Relaxed structures: Cd3Be2Se4Te

In Cd3Be2Se4Te, every Cd atom was replaced by Mg or Hg. Each began in the structure of Cd3Be2Se4Te, and the atoms and the lattice relaxed within its symmetry.

Cd3Be2Se4Te (Imm2), relaxed in HSE06:
{"group": "Imm2", "cell": {"a": 4.066, "b": 21.188, "c": 5.682}, "sites": [["Be", "4d", 0, 0.2083, 0.0103], ["Cd", "2a", 0, 0, 0.0008], ["Cd", "4d", 0, 0.3787, 0.0266], ["Se", "4d", 0, 0.1169, 0.8203], ["Se", "4d", 0, 0.2836, 0.7279], ["Te", "2b", 0, 0.5, 0.8295]]}

Mg3Be2Se4Te (Imm2), relaxed in PBEsol:
{"group": "Imm2", "cell": {"a": 3.978, "b": 20.994, "c": 5.499}, "sites": [["Be", "4d", 0, 0.2076, 0.0142], ["Mg", "2a", 0, 0, 0.9873], ["Mg", "4d", 0, 0.3802, 0.0293], ["Se", "4d", 0, 0.1155, 0.8161], ["Se", "4d", 0, 0.2854, 0.7342], ["Te", "2b", 0, 0.5, 0.8254]]}

Mg3Be2Se4Te (Imm2), relaxed in r2SCAN:
{"group": "Imm2", "cell": {"a": 4.016, "b": 20.955, "c": 5.561}, "sites": [["Be", "4d", 0, 0.2072, 0.013], ["Mg", "2a", 0, 0, 0.9913], ["Mg", "4d", 0, 0.381, 0.0317], ["Se", "4d", 0, 0.1149, 0.8123], ["Se", "4d", 0, 0.2865, 0.7373], ["Te", "2b", 0, 0.5, 0.8204]]}

Hg3Be2Se4Te (Imm2), relaxed in PBEsol:
{"group": "Imm2", "cell": {"a": 4.043, "b": 20.975, "c": 5.683}, "sites": [["Be", "4d", 0, 0.2082, 0.0132], ["Hg", "2a", 0, 0, 0.0047], ["Hg", "4d", 0, 0.3772, 0.0217], ["Se", "4d", 0, 0.1166, 0.8214], ["Se", "4d", 0, 0.2821, 0.7241], ["Te", "2b", 0, 0.5, 0.835]]}

Hg3Be2Se4Te (Imm2), relaxed in r2SCAN:
{"group": "Imm2", "cell": {"a": 4.079, "b": 21.237, "c": 5.71}, "sites": [["Be", "4d", 0, 0.2079, 0.9897], ["Hg", "2a", 0, 0, 0.9935], ["Hg", "4d", 0, 0.3773, 0.9791], ["Se", "4d", 0, 0.1168, 0.1775], ["Se", "4d", 0, 0.2823, 0.2749], ["Te", "2b", 0, 0.5, 0.1637]]}

Hg3Be2Se4Te (Imm2), held on the lattice of Cd3Be2Se4Te, relaxed in HSE06:
{"group": "Imm2", "cell": {"a": 4.068, "b": 21.188, "c": 5.681}, "sites": [["Be", "4d", 0, 0.208, 0.9895], ["Hg", "2a", 0, 0, 0.9932], ["Hg", "4d", 0, 0.3776, 0.9781], ["Se", "4d", 0, 0.1167, 0.1785], ["Se", "4d", 0, 0.2826, 0.2745], ["Te", "2b", 0, 0.5, 0.1651]]}

Hg3Be2Se4Te (Imm2), held on the lattice of Cd3Be2Se4Te, relaxed in PBEsol:
{"group": "Imm2", "cell": {"a": 4.028, "b": 21.001, "c": 5.636}, "sites": [["Be", "4d", 0, 0.2081, 0.0133], ["Hg", "2a", 0, 0, 0.004], ["Hg", "4d", 0, 0.377, 0.0204], ["Se", "4d", 0, 0.1166, 0.8223], ["Se", "4d", 0, 0.2818, 0.7232], ["Te", "2b", 0, 0.5, 0.8378]]}

Hg3Be2Se4Te (Imm2), held on the lattice of Cd3Be2Se4Te, relaxed in r2SCAN:
{"group": "Imm2", "cell": {"a": 4.069, "b": 21.246, "c": 5.668}, "sites": [["Be", "4d", 0, 0.2079, 0.0106], ["Hg", "2a", 0, 0, 0.0058], ["Hg", "4d", 0, 0.3772, 0.02], ["Se", "4d", 0, 0.1168, 0.8232], ["Se", "4d", 0, 0.2821, 0.7244], ["Te", "2b", 0, 0.5, 0.8383]]}
